Relaxed structures: C2/m CuAl(11-2) on P42/nmc ZrO2(100)

1 cell of CuAl(11-2) on 3 of ZrO2(100), with [1-10] along [011]; the film is strained by +4.2% and +0.1% in the plane and −1.4% along its normal. The learned potential PET-MAD placed the film on the substrate, for up to three pairs of terminations. DFT then relaxed up to 6 Å on each side of the interface, with the rest of the substrate held and the rest of the film rigid, and the same atoms of each slab alone.

The interface (25 Al, 25 Cu, 66 O and 33 Zr atoms), relaxed in r2SCAN+rVV10:
149
Lattice="3.5958 5.2012 0 -7.1917 5.2012 0 0 0 44.8" pbc="T T F"
O -5.395 6.178 6.921
O -1.799 6.178 6.921
O 1.797 6.178 6.921
O -1.799 3.429 6.976
O 1.797 3.429 6.976
O -1.799 8.63 6.976
Zr 0 2.107 7.261
Zr -3.596 7.309 7.261
Zr 0 7.309 7.261
Zr -5.393 4.759 8.526
Zr -1.797 4.759 8.526
Zr 1.799 4.759 8.526
O 0.001 0.749 8.78
O -3.597 3.389 8.813
O -0.001 3.389 8.813
O -3.594 5.95 8.78
O 0.001 5.95 8.78
O -3.597 8.59 8.813
O -5.396 4.185 10.59
O -1.8 4.185 10.59
O 1.796 4.185 10.59
O -1.797 1.598 10.744
Zr 0.003 2.546 10.747
O -5.393 6.799 10.744
O -1.797 6.799 10.744
Zr -3.593 7.747 10.747
Zr 0.003 7.747 10.747
O 0 1.041 12.432
O -3.596 3.642 12.432
O 0 3.642 12.432
Zr -5.394 5.201 12.432
Zr -1.798 5.201 12.432
Zr 1.798 5.201 12.432
O -3.596 6.242 12.432
O 0 6.242 12.432
O -3.596 8.843 12.432
O -1.798 1.56 14.23
Zr -3.596 2.601 14.23
Zr 0 2.601 14.23
O -5.394 4.16 14.23
O -1.798 4.16 14.23
O 1.798 4.16 14.23
O -5.394 6.761 14.23
O -1.798 6.761 14.23
Zr -3.596 7.802 14.23
O 0 1.041 16.028
O -3.596 3.642 16.028
O 0 3.642 16.028
Zr -5.394 5.201 16.028
Zr -1.798 5.201 16.028
Zr 1.798 5.201 16.028
O -3.596 6.242 16.028
O 0 6.242 16.028
O -3.596 8.843 16.028
O -1.798 1.56 17.826
Zr -3.596 2.601 17.826
Zr 0 2.601 17.826
O -5.394 4.16 17.826
O -1.798 4.16 17.826
O 1.798 4.16 17.826
O -5.394 6.761 17.826
O -1.798 6.761 17.826
Zr -3.596 7.802 17.826
O 0 1.041 19.624
O -3.596 3.642 19.624
O 0 3.642 19.624
Zr -5.394 5.201 19.624
Zr -1.798 5.201 19.624
Zr 1.798 5.201 19.624
O -3.596 6.242 19.624
O 0 6.242 19.624
O -3.596 8.843 19.624
O -1.791 1.574 21.428
Zr 0.003 2.618 21.413
O -5.354 4.167 21.432
O -1.704 4.176 21.422
O 1.703 4.184 21.425
O -5.391 6.774 21.382
O -1.835 6.757 21.417
Zr -3.616 7.781 21.361
Zr -0.015 7.754 21.385
O -3.656 8.867 23.103
O 0.037 1.043 23.195
O -3.479 3.631 23.154
O -0.056 6.234 23.201
O 0.006 3.68 23.349
Zr -5.425 5.099 23.294
Zr -1.829 5.085 23.305
Zr 1.83 5.135 23.321
O -3.631 6.234 23.315
O -1.784 8.965 24.818
O -1.829 1.428 24.866
Zr -3.495 7.72 24.86
Zr -0.026 7.667 24.864
Zr -0.133 2.464 24.958
O 2.187 4.048 25.116
O -1.769 6.416 25.107
O -2 3.983 25.181
O -5.527 6.554 25.166
Al -1.85 5.223 26.594
Al 2.164 4.147 26.945
Al -5.54 6.509 27.032
Cu -0.01 3.398 27.442
Cu -3.356 7.367 27.569
Cu 0.299 5.778 27.788
Al -0.975 8.033 27.802
Al -0.904 1.331 28.191
Cu -2.937 9.708 28.218
Cu -2.236 3.444 28.461
Cu -4.12 5.212 28.623
Cu -1.899 6.137 29.315
Al -0.21 4.182 29.796
Cu 2.221 4.806 29.887
Al -3.982 7.565 29.881
Al 0.326 6.839 30.037
Cu -1.613 8.649 30.202
Al -6.136 5.815 30.315
Cu -1.035 2.065 30.789
Al -2.823 4.37 30.764
Cu 1.299 2.922 31.363
Al -1.918 6.829 31.92
Cu -3.589 9.007 31.879
Al 1.521 5.282 32.294
Cu -3.108 2.498 32.405
Al -4.968 4.384 32.566
Cu 0.366 1.067 32.73
Al -0.666 3.486 32.84
Cu -2.756 4.956 33.249
Al -4.42 7.139 33.215
Cu -0.441 5.829 33.764
Cu -1.678 1.485 34.31
Al -3.59 9.679 34.415
Al -3.78 2.938 34.791
Cu -4.799 5.357 34.846
Al 0.535 2.025 35.042
Cu -1.364 3.89 35.2
Al -2.337 6.308 35.323
Al 1.008 4.768 35.52
Cu -4.423 7.784 35.712
Cu -2.151 8.728 36.354
Cu -3.438 4.357 36.794
Al -1.504 2.037 36.91
Cu 0.74 3.067 37.326
Al -5.465 5.895 37.27
Al -4.165 9.487 37.531
Cu -3.065 6.702 37.605
Al -0.586 7.325 37.648
Al -1.261 4.702 37.682
Cu 0.96 5.451 37.965

The strained slab of C2/m CuAl(11-2) alone (25 Al and 25 Cu atoms), relaxed in r2SCAN+rVV10:
50
Lattice="3.5958 5.2012 0 -7.1917 5.2012 0 0 0 24" pbc="T T F"
Al -2.044 5.314 6.524
Cu -0.237 3.466 6.632
Al 2.073 4.048 6.805
Al -5.697 6.644 6.777
Cu -3.405 7.356 6.888
Cu 0.305 5.839 7.222
Al -1.106 8.008 7.222
Al -0.947 1.353 7.665
Cu -2.947 9.695 7.731
Cu -2.41 3.284 7.85
Cu -4.134 5.208 8.131
Cu -1.959 6.18 8.94
Al -0.226 4.108 9.034
Al -4.013 7.658 9.247
Cu 2.182 4.861 9.412
Al 0.281 6.779 9.528
Cu -1.601 8.661 9.709
Al -6.156 5.846 9.789
Cu -1.087 2.122 10.242
Al -2.793 4.324 10.236
Cu 1.251 2.95 10.805
Al -1.958 6.839 11.393
Cu -3.629 9.017 11.352
Al 1.481 5.292 11.767
Cu -3.148 2.508 11.878
Al -5.008 4.394 12.04
Cu 0.326 1.077 12.203
Al -0.706 3.495 12.313
Cu -2.796 4.965 12.722
Al -4.46 7.148 12.688
Cu -0.481 5.838 13.238
Cu -1.718 1.494 13.783
Al -3.63 9.688 13.889
Al -3.82 2.947 14.265
Cu -4.84 5.367 14.319
Al 0.495 2.034 14.515
Cu -1.404 3.9 14.674
Al -2.377 6.318 14.796
Al 0.968 4.778 14.993
Cu -4.463 7.794 15.185
Cu -2.192 8.738 15.827
Cu -3.478 4.367 16.268
Al -1.544 2.047 16.384
Al -5.505 5.904 16.743
Cu 0.7 3.077 16.799
Al -4.206 9.497 17.005
Cu -3.105 6.712 17.078
Al -0.627 7.335 17.122
Al -1.301 4.712 17.155
Cu 0.92 5.461 17.438

The interface (25 Al, 25 Cu, 66 O and 33 Zr atoms), relaxed in r2SCAN+rVV10:
149
Lattice="3.5958 5.2012 0 -7.1917 5.2012 0 0 0 44.8" pbc="T T F"
O -1.799 3.429 6.846
O 1.797 3.429 6.846
O -5.395 6.178 6.791
O -1.799 6.178 6.791
O 1.797 6.178 6.791
O -1.799 8.63 6.846
Zr 0 2.107 7.13
Zr -3.596 7.309 7.13
Zr 0 7.309 7.13
Zr -5.393 4.759 8.396
Zr -1.797 4.759 8.396
Zr 1.799 4.759 8.396
O 0.001 0.749 8.65
O -3.594 5.95 8.65
O 0.001 5.95 8.65
O -3.597 3.389 8.683
O -0.001 3.389 8.683
O -3.597 8.59 8.683
O -5.396 4.185 10.46
O -1.8 4.185 10.46
O 1.796 4.185 10.46
O -1.797 1.598 10.614
Zr 0.003 2.546 10.617
O -5.393 6.799 10.614
O -1.797 6.799 10.614
Zr -3.593 7.747 10.617
Zr 0.003 7.747 10.617
O 0 1.041 12.302
O -3.596 3.642 12.302
O 0 3.642 12.302
Zr -5.394 5.201 12.302
Zr -1.798 5.201 12.302
Zr 1.798 5.201 12.302
O -3.596 6.242 12.302
O 0 6.242 12.302
O -3.596 8.843 12.302
O -1.798 1.56 14.099
Zr -3.596 2.601 14.099
Zr 0 2.601 14.099
O -5.394 4.16 14.099
O -1.798 4.16 14.099
O 1.798 4.16 14.099
O -5.394 6.761 14.099
O -1.798 6.761 14.099
Zr -3.596 7.802 14.099
O 0 1.041 15.897
O -3.596 3.642 15.897
O 0 3.642 15.897
Zr -5.394 5.201 15.897
Zr -1.798 5.201 15.897
Zr 1.798 5.201 15.897
O -3.596 6.242 15.897
O 0 6.242 15.897
O -3.596 8.843 15.897
O -1.798 1.56 17.695
Zr -3.596 2.601 17.695
Zr 0 2.601 17.695
O -5.394 4.16 17.695
O -1.798 4.16 17.695
O 1.798 4.16 17.695
O -5.394 6.761 17.695
O -1.798 6.761 17.695
Zr -3.596 7.802 17.695
O 0 1.041 19.493
O -3.596 3.642 19.493
O 0 3.642 19.493
Zr -5.394 5.201 19.493
Zr -1.798 5.201 19.493
Zr 1.798 5.201 19.493
O -3.596 6.242 19.493
O 0 6.242 19.493
O -3.596 8.843 19.493
Zr -3.611 2.62 21.244
O -1.847 1.536 21.293
Zr -0.019 2.55 21.265
O -5.448 4.176 21.281
O -1.809 4.162 21.298
O 1.898 4.157 21.296
O -5.401 6.785 21.27
O -1.763 6.755 21.308
Zr -3.576 7.789 21.287
O -3.669 3.64 23.017
O 0.06 3.667 23.003
O -3.597 6.218 23.015
O -0.077 1.062 23.075
Zr 1.8 5.122 23.084
Zr -5.365 5.104 23.212
Zr -1.828 5.122 23.174
O -3.512 8.862 23.182
O 0.037 6.227 23.301
O -1.807 3.793 24.727
O -5.471 6.622 24.717
Zr -0.04 2.555 24.765
Zr -3.804 7.676 24.822
Zr 0.105 7.719 24.811
O 1.711 4.013 24.883
O -1.982 6.583 24.949
O -4.961 4.083 25.044
O -1.62 1.29 25.263
Al 1.924 5.049 26.414
Al -1.988 6.391 26.797
Al -5.012 4.169 26.859
Cu 0.036 7.328 27.435
Cu -3.666 8.544 27.379
Al 1.017 2.593 27.698
Cu -0.126 4.941 27.738
Cu -4.042 6.186 28.04
Al -2.4 4.026 28.146
Cu -6.362 5.396 28.572
Cu 2.138 4.564 29.14
Al 0.592 6.58 29.625
Cu -1.9 5.881 29.719
Al -2.926 8.284 29.662
Al -0.08 3.891 29.933
Cu -5.355 7.274 30.02
Al -4.373 4.9 30.174
Al -0.493 1.137 30.571
Cu -2.3 3.467 30.716
Cu -1.038 7.774 31.211
Cu -3.351 6.908 31.705
Al 2.168 3.867 31.758
Al -1.261 5.428 32.155
Cu -0.228 3.011 32.265
Al -5.56 6.327 32.427
Cu -3.702 4.443 32.59
Al -2.67 2.024 32.701
Cu -0.585 0.55 33.119
Al -2.511 8.773 33.075
Cu 0.688 4.888 33.63
Cu -1.659 4.032 34.174
Al -3.339 6.243 34.253
Al 0.445 2.562 34.643
Cu -5.726 5.341 34.736
Cu -1.992 1.578 35.028
Al -3.858 3.526 34.951
Al 2.602 4.376 35.171
Al -0.798 5.961 35.431
Cu -2.492 8.099 35.56
Cu -4.773 7.168 36.178
Cu 0.053 1.175 36.669
Al -1.591 3.304 36.694
Al -5.225 4.809 37.217
Cu -0.38 7.655 37.201
Al 1.474 5.934 37.521
Cu -3.933 9.194 37.485
Al 0.903 3.343 37.569
Al -2.774 6.861 37.714
Cu -0.782 5.272 37.854
Cu -3.07 4.527 38.15

The strained slab of C2/m CuAl(11-2) alone (25 Al and 25 Cu atoms), relaxed in r2SCAN+rVV10:
50
Lattice="3.5958 5.2012 0 -7.1917 5.2012 0 0 0 25.6" pbc="T T F"
Cu 0.326 7.315 7.203
Al -1.919 6.576 7.416
Al -4.812 4.006 7.513
Al -1.184 0.906 7.564
Cu -3.7 8.565 7.58
Cu 0.099 4.95 7.832
Al 1.07 2.574 7.885
Al -2.135 3.931 8.218
Cu -4.072 6.231 8.373
Cu -6.381 5.396 8.827
Cu 2.144 4.453 9.455
Al 0.363 6.694 9.604
Al -2.958 8.185 9.861
Cu -1.993 5.781 9.974
Al -0.098 3.929 10.131
Cu -5.442 7.239 10.33
Al -4.405 4.828 10.409
Al -0.652 1.166 10.77
Cu -2.31 3.353 10.859
Cu -1.067 7.718 11.438
Cu -3.381 6.843 11.934
Al 2.154 3.836 11.982
Al -1.295 5.375 12.364
Cu -0.262 2.958 12.475
Al -5.594 6.273 12.636
Cu -3.736 4.389 12.8
Al -2.704 1.97 12.91
Cu -0.619 0.496 13.329
Al -2.546 8.72 13.285
Cu 0.654 4.834 13.839
Cu -1.693 3.978 14.384
Al -3.373 6.189 14.463
Al 0.411 2.509 14.852
Cu -5.76 5.287 14.946
Cu -2.026 1.524 15.237
Al -3.892 3.472 15.161
Al 2.568 4.322 15.38
Al -0.832 5.907 15.641
Cu -2.526 8.046 15.77
Cu -4.807 7.114 16.387
Cu 0.019 1.121 16.879
Al -1.626 3.25 16.903
Al -5.259 4.755 17.427
Cu -0.415 7.601 17.411
Al 1.44 5.88 17.73
Cu -3.967 9.14 17.694
Al 0.869 3.29 17.779
Al -2.808 6.807 17.924
Cu -0.816 5.218 18.064
Cu -3.104 4.473 18.359

The interface (25 Al, 25 Cu, 66 O and 33 Zr atoms), relaxed in r2SCAN+rVV10:
149
Lattice="3.5958 5.2012 0 -7.1917 5.2012 0 0 0 44.8" pbc="T T F"
O -1.799 3.429 6.929
O 1.797 3.429 6.929
O -5.395 6.178 6.874
O -1.799 6.178 6.874
O 1.797 6.178 6.874
O -1.799 8.63 6.929
Zr 0 2.107 7.213
Zr -3.596 7.309 7.213
Zr 0 7.309 7.213
Zr -5.393 4.759 8.479
Zr -1.797 4.759 8.479
Zr 1.799 4.759 8.479
O 0.001 0.749 8.732
O -3.594 5.95 8.732
O 0.001 5.95 8.732
O -3.597 3.389 8.766
O -0.001 3.389 8.766
O -3.597 8.59 8.766
O -5.396 4.185 10.542
O -1.8 4.185 10.542
O 1.796 4.185 10.542
O -1.797 1.598 10.697
Zr 0.003 2.546 10.7
O -5.393 6.799 10.697
O -1.797 6.799 10.697
Zr -3.593 7.747 10.7
Zr 0.003 7.747 10.7
O 0 1.041 12.384
O -3.596 3.642 12.384
O 0 3.642 12.384
Zr -5.394 5.201 12.384
Zr -1.798 5.201 12.384
Zr 1.798 5.201 12.384
O -3.596 6.242 12.384
O 0 6.242 12.384
O -3.596 8.843 12.384
O -1.798 1.56 14.182
Zr -3.596 2.601 14.182
Zr 0 2.601 14.182
O -5.394 4.16 14.182
O -1.798 4.16 14.182
O 1.798 4.16 14.182
O -5.394 6.761 14.182
O -1.798 6.761 14.182
Zr -3.596 7.802 14.182
O 0 1.041 15.98
O -3.596 3.642 15.98
O 0 3.642 15.98
Zr -5.394 5.201 15.98
Zr -1.798 5.201 15.98
Zr 1.798 5.201 15.98
O -3.596 6.242 15.98
O 0 6.242 15.98
O -3.596 8.843 15.98
O -1.798 1.56 17.778
Zr -3.596 2.601 17.778
Zr 0 2.601 17.778
O -5.394 4.16 17.778
O -1.798 4.16 17.778
O 1.798 4.16 17.778
O -5.394 6.761 17.778
O -1.798 6.761 17.778
Zr -3.596 7.802 17.778
O 0 1.041 19.576
O -3.596 3.642 19.576
O 0 3.642 19.576
Zr -5.394 5.201 19.576
Zr -1.798 5.201 19.576
Zr 1.798 5.201 19.576
O -3.596 6.242 19.576
O 0 6.242 19.576
O -3.596 8.843 19.576
O -1.802 1.562 21.324
Zr -0.006 2.575 21.337
Zr 0.011 7.782 21.324
O -5.474 4.18 21.384
O -1.755 4.155 21.362
O 1.827 4.17 21.373
O -5.409 6.773 21.387
O -1.775 6.758 21.386
Zr -3.595 7.804 21.373
O -3.619 3.662 23.084
O -3.578 6.204 23.133
O 0.089 3.622 23.15
Zr -1.792 5.139 23.19
O 0.077 6.25 23.246
O -3.67 8.826 23.219
O -0.103 1.046 23.264
Zr 1.799 5.054 23.25
Zr -5.406 5.161 23.283
O -1.799 3.807 24.777
O -5.402 6.696 24.827
Zr 0 7.749 24.804
Zr -0.01 2.529 24.899
O -5.334 3.885 24.891
O -1.803 6.518 24.921
Zr -3.555 7.649 24.921
O 1.7 4.068 25.104
O -1.767 1.363 25.391
Cu -2.303 5.011 26.329
Al 1.813 5.165 26.627
Cu -4.811 4.001 26.877
Cu -3.451 8.345 27.511
Al -1.441 6.91 27.737
Cu -0.349 4.415 27.755
Al 1.496 2.666 27.924
Cu -3.869 5.968 28.006
Al -2.788 3.5 28.115
Al -6.391 5.196 28.413
Cu -0.743 1.999 28.487
Cu 0.599 6.3 29.026
Cu -1.779 5.478 29.725
Al -3.466 7.621 29.87
Al 0.289 4.029 30.127
Cu -5.921 6.803 30.244
Al -4.047 4.892 30.296
Cu -2.152 3.024 30.492
Al 2.46 5.833 30.617
Al -0.935 7.354 31.011
Cu -2.656 9.574 31.076
Cu 2.211 3.506 31.65
Cu -0.114 2.658 32.174
Al -1.785 4.836 32.215
Al -5.224 6.383 32.589
Cu -4.191 3.966 32.7
Al -2.331 2.08 32.861
Cu 3.122 5.397 33.025
Al -3.038 8.18 33.135
Al 0.704 4.518 33.493
Cu -0.954 6.706 33.543
Cu -3.271 5.84 34.02
Cu -5.651 4.99 34.614
Al -0.059 1.99 34.696
Al -3.551 3.523 35.089
Cu 1.093 6.309 35.122
Al 2.912 4.359 35.296
Cu -2.364 7.761 35.499
Al -1.409 5.369 35.628
Cu 0.666 3.952 36.058
Al -4.362 6.367 36.199
Cu -1.532 2.913 36.616
Cu -0.25 7.292 37.099
Al -5.809 4.363 37.261
Al 0.57 1.916 37.495
Cu -4.439 8.455 37.5
Al 1.783 5.716 37.553
Al -3.142 4.37 37.834
Cu -0.709 5.016 37.942
Al -2.458 6.927 38.047

The strained slab of C2/m CuAl(11-2) alone (25 Al and 25 Cu atoms), relaxed in r2SCAN+rVV10:
50
Lattice="3.5958 5.2012 0 -7.1917 5.2012 0 0 0 25.6" pbc="T T F"
Cu -2.522 4.979 6.963
Cu -4.805 3.957 7.542
Cu -3.506 8.304 7.942
Al -1.417 6.813 8.049
Al 1.942 5.06 8.168
Al 1.371 2.465 8.261
Cu -0.448 4.377 8.254
Cu -3.98 5.968 8.626
Al -2.768 3.375 8.673
Al -6.334 5.066 9.097
Cu -0.771 1.957 9.177
Cu 0.444 6.322 9.71
Cu -1.859 5.474 10.231
Al -3.51 7.639 10.352
Al 0.227 3.962 10.617
Cu -5.931 6.792 10.804
Al -4.077 4.866 10.88
Cu -2.213 3.007 11.106
Al 2.411 5.784 11.207
Al -1.03 7.319 11.599
Cu -2.684 9.527 11.651
Cu 2.165 3.477 12.203
Cu -0.154 2.625 12.737
Al -1.825 4.803 12.777
Al -5.264 6.35 13.152
Cu -4.231 3.933 13.262
Al -2.371 2.047 13.424
Cu 3.082 5.364 13.588
Al -3.077 8.147 13.698
Al 0.665 4.485 14.056
Cu -0.993 6.673 14.106
Cu -3.311 5.807 14.582
Cu -5.69 4.957 15.177
Al -0.099 1.957 15.258
Al -3.591 3.49 15.652
Cu 1.053 6.276 15.685
Al 2.872 4.326 15.859
Cu -2.404 7.728 16.062
Al -1.448 5.336 16.191
Cu 0.626 3.919 16.62
Al -4.402 6.335 16.762
Cu -1.572 2.88 17.178
Cu -0.29 7.259 17.662
Al -5.849 4.33 17.823
Al 0.531 1.884 18.057
Al 1.743 5.683 18.116
Cu -4.479 8.422 18.062
Al -3.182 4.337 18.396
Cu -0.749 4.983 18.504
Al -2.498 6.894 18.61
